Relaxed surfaces of GeGa10Zn3As14 (C2)

Miller indices refer to the conventional cell with roughly a = 12.7 Å, b = 5.7 Å, c = 17.9 Å, beta = 98.1°. A slab's termination, or an adsorbate's site, needn't be the most stable one. Unless it was free, the lattice is the bulk crystal's, which may come from another functional.

A (20-1) slab (56 As, 40 Ga, 4 Ge and 12 Zn atoms), relaxed in r2SCAN with the first 42 atoms held:
112
Lattice="5.6587 0 0 0 36.1967 0 0 0 26.3034" pbc="T T F"
Ga 0.022 8.84 10.939
Ga 2.851 26.939 10.939
As 4.248 6.869 11.177
As 1.419 24.967 11.177
Ga 5.644 4.875 11.393
Ga 2.815 22.973 11.393
As 4.25 2.878 11.617
As 1.421 20.976 11.617
Zn 0 0.91 11.835
Zn 2.83 19.009 11.835
As 1.403 17.029 12.043
As 4.232 35.127 12.043
Ga 2.801 15.019 12.266
Ga 5.631 33.118 12.266
As 1.415 13.033 12.501
As 4.245 31.131 12.501
Ga 2.82 11.04 12.717
Ga 5.649 29.138 12.717
As 1.416 9.051 12.939
As 4.245 27.15 12.939
Zn 2.835 7.08 13.152
Zn 0.005 25.179 13.152
As 1.416 5.109 13.365
As 4.245 23.208 13.365
Ga 2.82 3.121 13.587
Ga 5.649 21.219 13.587
As 1.415 1.128 13.803
As 4.245 19.226 13.803
Ga 5.631 17.24 14.038
Ga 2.801 35.338 14.038
As 4.232 15.23 14.261
As 1.403 33.329 14.261
Zn 0 13.25 14.468
Zn 2.83 31.348 14.468
As 4.25 11.283 14.686
As 1.421 29.381 14.686
Ga 5.644 9.286 14.911
Ga 2.815 27.384 14.911
As 4.248 7.292 15.127
As 1.419 25.39 15.127
Ga 0.022 5.32 15.364
Ga 2.851 23.419 15.364
As 3.995 6.265 6.879
As 4.117 2.356 7.427
As 1.414 20.798 7.402
As 2.134 25.207 7.387
Zn 5.604 7.758 7.588
Ga 5.265 4.427 7.827
As 1.257 16.742 7.908
Ga 2.65 22.859 7.916
As 4.055 34.622 7.937
As 1.215 12.702 8.208
As 3.934 30.66 8.19
Ga 5.291 0.462 8.339
Ga 2.505 18.803 8.282
Zn 2.441 14.745 8.655
Zn 5.242 32.627 8.692
As 4.028 26.44 8.808
As 1.558 8.693 8.974
Ga 5.112 28.756 8.961
Ga 2.959 6.627 9.115
Ga 2.519 10.946 9.086
Ga 0.252 24.843 9.093
As 1.44 4.661 9.406
Ga 0.152 20.805 9.534
As 4.468 22.824 9.462
Ga 2.9 2.658 9.562
As 1.462 0.669 9.89
As 4.319 18.871 9.881
Ge 0.026 16.836 9.999
Ge 2.841 34.836 10.021
As 4.258 14.851 10.257
As 1.401 32.86 10.274
Ga 0.116 12.883 10.41
Ga 2.885 30.863 10.412
As 1.319 28.872 10.634
As 4.297 10.896 10.722
As 1.468 21.363 15.582
As 4.149 3.387 15.669
Ga 0.056 1.396 15.892
Ga 2.946 19.376 15.894
As 1.429 17.408 16.046
As 4.231 35.596 16.029
Ge 2.855 15.423 16.305
Ge 0.011 33.62 16.282
As 1.489 13.388 16.422
As 4.291 31.59 16.414
Ga 0.07 29.601 16.741
As 1.639 9.435 16.841
Ga 2.981 11.454 16.77
As 4.269 27.598 16.898
Ga 3.081 7.416 17.211
Ga 5.348 21.313 17.217
Ga 0.13 25.632 17.189
Ga 2.283 3.503 17.343
As 4.388 23.566 17.33
As 1.199 5.819 17.495
Zn 5.27 17.514 17.648
Zn 2.412 35.829 17.611
Ga 5.335 13.456 18.021
Ga 2.462 31.797 17.965
As 1.105 1.599 18.113
As 4.044 19.557 18.095
Ga 5.48 9.4 18.388
As 4.086 15.516 18.395
As 1.225 33.834 18.367
Ga 2.435 27.832 18.476
Zn 2.775 24.501 18.715
As 4.963 7.052 18.916
As 4.244 11.461 18.902
As 1.288 29.903 18.877
As 1.165 25.994 19.424

A (20-1) slab (28 As, 20 Ga, 2 Ge and 6 Zn atoms), relaxed in r2SCAN with the first 20 atoms held:
56
Lattice="5.6587 0 0 2.8294 18.0984 0 0 0 26.0903" pbc="T T F"
Ga 5.68 8.84 10.939
As 4.248 6.869 11.177
Ga 5.644 4.875 11.393
As 4.25 2.878 11.617
Zn 5.659 0.91 11.835
As 7.061 17.029 12.043
Ga 2.801 15.019 12.266
As 7.074 13.033 12.501
Ga 2.82 11.04 12.717
As 1.416 9.051 12.939
Zn 2.835 7.08 13.152
As 1.416 5.109 13.365
Ga 2.82 3.121 13.587
As 1.415 1.128 13.803
Ga 5.631 17.24 14.038
As 4.232 15.23 14.261
Zn 5.659 13.25 14.468
As 4.25 11.283 14.686
Ga 5.644 9.286 14.911
As 4.248 7.292 15.127
As 3.985 6.277 6.872
As 4.113 2.383 7.418
Zn 5.596 7.764 7.582
Ga 5.265 4.448 7.82
As 6.863 16.582 7.915
As 6.846 12.632 8.202
Ga 5.292 0.499 8.332
Zn 2.435 14.641 8.682
As 1.555 8.67 8.977
Ga 2.961 6.62 9.116
Ga 2.515 10.911 9.094
As 1.436 4.665 9.404
Ga 2.902 2.671 9.559
As 1.457 0.693 9.889
Ge 5.675 16.774 10.017
As 4.245 14.801 10.272
Ga 5.779 12.853 10.417
As 4.29 10.881 10.726
Ga 5.675 5.371 15.338
As 4.167 3.394 15.663
Ga 5.71 1.377 15.897
As 7.073 17.456 16.043
Ge 2.85 15.465 16.301
As 7.152 13.417 16.423
As 1.644 9.442 16.84
Ga 2.979 11.471 16.767
Ga 3.082 7.414 17.215
Ga 2.292 3.478 17.333
As 1.2 5.809 17.482
Zn 5.246 17.629 17.637
Ga 5.333 13.498 18.015
As 1.141 1.544 18.101
Ga 5.482 9.419 18.383
As 4.103 15.58 18.376
As 4.968 7.065 18.912
As 4.248 11.491 18.894

A (11-3) slab (42 As, 30 Ga, 3 Ge and 9 Zn atoms), relaxed in r2SCAN with the first 28 atoms held:
84
Lattice="6.924 0 0 -2.35 22.8509 0 0 0 23.9853" pbc="T T F"
Zn 3.465 0.007 10.999
As 1.165 0.813 11.01
Ga 1.165 3.256 10.991
As 5.771 4.092 10.993
Ga 5.748 6.553 11.026
As 3.443 7.344 10.994
Ga 3.463 9.777 10.979
As 1.137 10.591 10.994
Ga 1.146 13.049 10.971
As -1.176 13.877 10.986
Ga -1.195 16.351 11.02
As 3.423 17.14 10.998
Ga 3.432 19.585 10.979
As 1.131 20.42 10.991
Ga 6.918 0.018 13.008
As 4.611 0.832 12.986
Ga 4.612 3.281 13.014
As 2.297 4.073 13.001
Ga 2.298 6.517 12.993
As 0.001 7.359 13.002
Zn -0.007 9.788 13.007
As 4.61 10.608 12.996
Ge 4.604 13.054 12.986
As 2.302 13.887 12.979
Zn 2.28 16.336 12.986
As -0.014 17.149 12.998
Ga -0.017 19.596 12.985
As 4.581 20.401 13
As 3.349 7.265 6.625
As -1.253 13.743 6.651
As 1.014 0.792 6.769
As 5.659 4.058 6.798
As 1.007 10.478 6.878
As 3.462 17.079 6.876
As 1.072 20.438 6.877
Ga 5.425 6.392 7.415
Ga 3.187 9.483 7.444
Ga -1.395 15.991 7.415
Zn 3.149 19.386 7.399
Ga 0.849 3.099 7.471
Ga 0.805 12.864 7.464
Ga 0.786 22.745 7.463
Zn 2.421 6.623 8.846
Ga 0.039 0.061 8.92
Ga 4.641 3.315 8.913
Zn 4.689 13.123 8.851
Ga 2.355 16.333 8.916
Ga 0.01 19.625 8.915
As 2.336 4.165 9.025
As 0.052 7.33 9.028
Ge -0.014 9.773 8.978
As 4.624 10.66 9.002
As 2.347 13.872 9.003
As 0.023 17.146 9.016
As 4.608 20.445 9.023
As 4.653 0.868 9.056
As 1.196 0.907 14.955
As 5.821 4.096 14.979
As 3.495 7.381 14.963
As 1.188 10.628 14.969
Ga 1.186 13.07 15.037
As -1.155 13.858 14.976
Ga -1.115 16.326 15.024
As 3.487 17.19 14.991
As 1.128 20.455 14.968
Ga 3.505 0.06 15.066
Ga 5.821 6.55 15.053
Ga 3.509 9.854 15.12
Ga 3.451 19.672 15.102
Zn 1.248 3.373 15.156
Ge 2.008 16.114 16.517
Ga 4.224 22.764 16.535
Ga 4.284 3.132 16.56
Ga 2.034 6.314 16.571
Ga -0.277 9.557 16.556
Zn 4.248 12.886 16.586
Zn -0.263 19.3 16.558
As 4.613 20.46 17.085
As 4.457 0.798 17.229
As -0.109 7.244 17.205
As 4.574 10.57 17.184
As 2.123 13.852 17.198
As -0.091 16.985 17.187
As 2.219 4.058 17.321

A (001) slab (28 As, 20 Ga, 2 Ge and 6 Zn atoms), relaxed in r2SCAN:
56
Lattice="5.6587 0 0 0 12.639 0 0 0 31.6437" pbc="T T F"
As 1.714 11.889 7.215
Zn 0.072 0.84 7.692
As 3.572 6.509 7.68
Ga 0.589 10.161 8.457
Ga 2.975 4.341 8.596
As 4.101 2.116 8.794
As 1.658 7.903 8.856
Ga 2.786 0.006 9.349
Ga 5.414 6.42 9.515
As 4.345 10.705 10.004
As 1.196 4.485 10.189
Ga 5.588 2.479 10.787
Ga 2.89 8.824 10.815
As 1.437 0.619 11.314
As 4.276 7.005 11.548
Ga 0.051 11.377 11.996
Ga 2.818 5.11 12.074
As 1.433 9.493 12.63
As 4.197 3.171 12.653
Zn 2.806 1.273 13.248
Zn 0.061 7.628 13.388
As 4.233 12.02 13.873
As 1.395 5.697 13.989
Ga 2.822 10.116 14.531
Ga 5.592 3.796 14.57
As 1.385 1.891 15.138
As 4.228 8.218 15.223
Ge 5.657 12.637 15.773
Ge 2.827 6.321 15.871
As 1.399 10.74 16.421
As 4.214 4.429 16.506
Ga 2.763 2.524 17.073
Ga 5.651 8.842 17.113
As 4.225 0.622 17.654
As 1.404 6.939 17.771
Zn 2.891 11.33 18.256
Zn 5.636 5.046 18.396
As 1.367 3.149 18.99
As 4.262 9.465 19.014
Ga 5.647 1.209 19.57
Ga 2.88 7.582 19.648
As 1.446 11.953 20.096
As 4.267 5.701 20.329
Ga 0.06 10.135 20.828
Ga 2.759 3.841 20.857
As 4.025 1.834 21.455
As 1.516 8.254 21.64
Ga 2.585 12.539 22.129
Ga 5.615 6.313 22.294
As 1.272 4.204 22.849
As 4.487 11.056 22.788
Ga 0.145 1.978 23.048
Ga 3.418 8.797 23.186
Zn 2.901 5.479 23.951
As 0.742 12.449 23.964
As 4.543 7.069 24.429

A (11-2) slab (42 As, 30 Ga, 3 Ge and 9 Zn atoms), relaxed in r2SCAN with the first 28 atoms held:
84
Lattice="6.924 0 0 -0.0376 19.9899 0 0 0 27.1938" pbc="T T F"
Zn 6.904 8.007 11.544
Ga 3.44 17.98 11.546
As 4.611 8.8 11.719
As 1.121 18.797 11.715
Ga 1.137 1.212 12.24
Ga 4.607 11.201 12.196
As 5.755 1.993 12.367
As 2.282 11.987 12.372
Ga 5.775 4.381 12.84
Ga 2.269 14.402 12.874
As 3.449 5.175 13.017
As 6.886 15.205 13.015
Ga 3.458 7.588 13.487
Ga 6.886 17.598 13.533
As 1.137 8.396 13.667
As 4.572 18.377 13.679
Ga 4.61 0.783 14.16
Ga 1.117 10.814 14.196
As 2.314 1.606 14.337
As 5.735 11.59 14.332
Zn 2.306 3.986 14.828
Ga 5.744 13.99 14.802
As -0.002 4.79 14.982
As 3.444 14.806 14.981
Ge -0.007 7.189 15.461
Zn 3.428 17.193 15.477
As 4.615 8.007 15.622
As 1.127 17.98 15.65
As 6.615 6.42 6.822
As 3.198 16.406 6.863
As 4.403 9.504 7.571
As 0.968 19.585 7.589
Zn 1.805 6.068 7.651
Ga 5.305 16.144 7.74
Ga 6.542 8.51 8.041
As 5.658 2.755 8.08
Ga 3.074 18.552 8.077
As 2.16 12.713 8.162
Ga 0.802 1.776 8.662
Ga 4.258 11.639 8.672
Ga 5.903 5.061 8.79
Ga 2.4 15.028 8.87
As 3.56 5.96 9.183
As 0.112 15.989 9.251
Ga 3.462 8.429 9.589
Ga 0.002 18.457 9.556
As 1.133 9.212 9.78
As 4.6 19.25 9.785
Zn 4.762 1.728 10.117
Ga 1.181 11.65 10.159
As 2.378 2.382 10.42
As 5.762 12.407 10.391
Ge 2.282 4.786 10.916
As 6.904 5.599 11.023
Zn 5.691 14.784 10.951
As 3.398 15.578 11.048
Ga 1.231 0.378 16.101
Zn 4.645 10.382 16.078
As 5.856 1.252 16.173
As 2.35 11.146 16.197
Ga 5.795 3.592 16.784
Ga 2.318 13.496 16.807
As 3.505 4.442 16.936
As 6.892 14.434 17.006
Ga 3.496 6.809 17.466
Ga 0.001 16.881 17.578
As 4.657 17.903 17.598
As 1.128 7.483 17.661
Ga 1.384 9.933 18.022
Ga 4.825 0.392 18.173
As 2.409 0.799 18.241
As 6.011 10.745 18.173
Ga 2.062 3.14 18.292
Ga 5.396 13.06 18.322
As 6.787 3.699 19.062
Zn 6.418 6.271 19.077
Ga 2.876 17.471 19.054
As 3.194 13.33 19.205
Ge 4.424 9.579 19.435
Zn 0.634 19.836 19.635
As 4.303 7.221 19.804
As 0.747 17.369 19.927
As 2.594 11.01 19.985
As 5.894 1.524 20.125

A (10-1) slab (28 As, 20 Ga, 2 Ge and 6 Zn atoms), relaxed in r2SCAN:
56
Lattice="5.6587 0 0 0 20.3715 0 0 0 25.6852" pbc="T T F"
As 4.069 6.723 7.093
Zn 0 5.185 7.734
As 4.16 10.616 7.719
Ga 5.318 8.565 8.145
As 3.989 14.456 8.498
As 2.01 20.05 8.458
Ga 5.315 12.371 8.849
As 1.631 4.126 9.045
Ga 2.683 1.936 9.101
Ga 2.999 6.254 9.27
Ga 5.206 16.2 9.525
As 3.964 18.683 9.581
As 1.487 8.161 9.695
Zn 2.969 10.147 9.867
Ge 0.119 20.284 10.213
As 1.481 12.073 10.391
As 4.498 1.961 10.637
Ga 2.816 14.087 10.675
Ga 0.174 4.012 11.061
As 1.37 16.123 11.11
As 4.315 5.897 11.326
Ga 2.689 18.106 11.62
Ga 0.142 7.858 11.739
As 4.3 9.782 11.941
As 1.387 20.031 12.25
Ga 0.055 11.715 12.366
Zn 2.888 1.607 12.553
As 4.305 13.731 12.656
As 1.476 3.514 13.03
Zn 0.059 15.638 13.132
Ga 2.884 5.53 13.319
As 4.217 17.586 13.435
As 1.47 7.463 13.744
Ga 2.971 9.387 13.946
Ga 5.518 19.51 14.065
As 1.486 11.348 14.359
As 4.199 1.122 14.575
Ga 3.003 13.233 14.624
Ga 5.646 3.158 15.01
As 1.669 15.283 15.048
As 4.31 5.172 15.294
Ge 2.948 17.333 15.472
Zn 0.14 7.098 15.818
As 4.317 9.084 15.99
As 1.135 18.934 16.104
Ga 2.377 1.045 16.16
Ga 0.169 10.991 16.415
As 4.46 13.119 16.64
Ga 5.512 15.309 16.584
Ga 2.486 4.874 16.837
As 1.16 2.789 17.188
As 4.839 17.567 17.228
Ga 2.489 8.68 17.54
As 1.331 6.629 17.966
Zn 2.829 12.06 17.952
As 1.24 10.522 18.592

A (111) slab (42 As, 30 Ga, 3 Ge and 9 Zn atoms), relaxed in r2SCAN with the first 32 atoms held:
84
Lattice="6.924 0 0 -0.0245 18.7616 0 0 0 28.2222" pbc="T T F"
As 5.748 3.832 11.5
Zn 5.753 8.524 11.505
As 4.598 15.771 11.844
Zn 4.605 1.717 11.851
As 3.453 8.935 12.199
Ga 3.425 13.626 12.23
As 2.311 2.13 12.551
Ga 2.282 6.816 12.563
Ga 1.159 0.011 12.87
As 1.119 14.066 12.888
As 6.899 7.259 13.246
Ga 6.898 11.93 13.226
As 5.761 0.43 13.584
Ga 5.758 5.124 13.576
As 4.602 12.361 13.948
Ge 4.593 17.056 13.925
As 3.457 5.549 14.295
Ga 3.453 10.227 14.273
Ga 2.308 3.418 14.632
As 2.291 17.496 14.632
As 1.134 10.661 14.986
Ga 1.139 15.348 14.956
As 6.907 3.825 15.327
Ga 6.899 8.513 15.349
Ga 5.742 1.692 15.713
As 5.737 15.76 15.658
As 4.585 8.937 16.018
Zn 4.593 13.625 16.024
As 3.436 2.122 16.374
Zn 3.441 6.814 16.379
Zn 2.293 0.007 16.725
As 2.286 14.061 16.717
As 0.416 17.368 7.002
As 6.304 10.447 7.307
As 4.386 4.049 7.355
Zn 6.507 3.197 7.661
Ga 5.798 15.739 7.823
As 3.307 15.979 7.786
Ga 4.613 8.952 8.077
As 2.053 9.203 8.173
Ga 3.666 1.988 8.315
As 1.265 2.041 8.776
Ga 2.37 13.986 8.751
As 6.902 13.981 9.045
Ge 0.104 18.624 9.026
Ga 1.125 7.179 9.081
Ga 5.85 11.781 9.325
As 5.669 7.195 9.38
As 4.731 0.377 9.742
Ga 4.598 5.021 9.689
Ga 3.437 17.023 10.047
As 3.524 12.326 10.073
As 2.293 5.532 10.415
Ga 2.252 10.215 10.475
As 1.158 17.433 10.843
Ga 1.115 3.411 10.89
As 6.905 10.64 11.187
Zn 6.898 15.304 11.158
As 1.093 7.19 17.126
Ga 1.146 11.911 17.101
As 0.016 0.494 17.386
Ga 6.85 5.029 17.491
Ga 5.854 17.145 17.627
As 5.784 12.427 17.841
As 4.501 5.431 18.165
Ga 4.661 10.156 18.168
As 3.54 17.44 18.343
Ga 3.376 3.232 18.569
As 2.273 10.519 18.77
Ge 2.399 15.375 18.759
As 0.97 3.516 19.202
Ga 1.032 8.382 19.293
As 0.196 16.151 19.53
Ga 6.548 1.343 19.635
Ga 5.568 14.128 19.567
Ga 4.269 7.157 19.856
As 5.724 9.063 20.077
Zn 2.815 12.306 20.127
Ga 2.917 0.107 20.163
As 4.334 2.04 20.526
Zn 1.517 5.349 20.529
As 3.49 14.453 20.785
As 0.686 18.207 21.02
As 2.28 7.424 21.21
